Relaxed crystal structures

Th2SbTe (Fm-3m), relaxed in r2SCAN:
{"group": "Fm-3m", "cell": {"a": 7.724}, "sites": [["Th", "8c", 0.25, 0.25, 0.25], ["Sb", "4a", 0, 0, 0], ["Te", "4b", 0.5, 0.5, 0.5]]}

Th2SbTe (P4/mmm), relaxed in r2SCAN:
{"group": "P4/mmm", "cell": {"a": 3.861, "c": 7.736}, "sites": [["Th", "2h", 0.5, 0.5, 0.2432], ["Sb", "1a", 0, 0, 0], ["Te", "1b", 0, 0, 0.5]]}

ThTe (P-6m2), relaxed in PBE:
{"group": "P-6m2", "cell": {"a": 4.043, "c": 4.461}, "sites": [["Th", "1a", 0, 0, 0], ["Te", "1d", "1/3", "2/3", 0.5]]}

ScThTe2 (P63/mmc), relaxed in r2SCAN:
{"group": "P6_3/mmc", "cell": {"a": 4.1, "c": 15.799}, "sites": [["Sc", "2a", 0, 0, 0], ["Th", "2b", 0, 0, 0.25], ["Te", "4f", "1/3", "2/3", 0.1113]]}

ThTe (P63/mmc), relaxed in r2SCAN:
{"group": "P6_3/mmc", "cell": {"a": 4.132, "c": 8.563}, "sites": [["Te", "2a", 0, 0, 0], ["Th", "2c", "1/3", "2/3", 0.25]]}
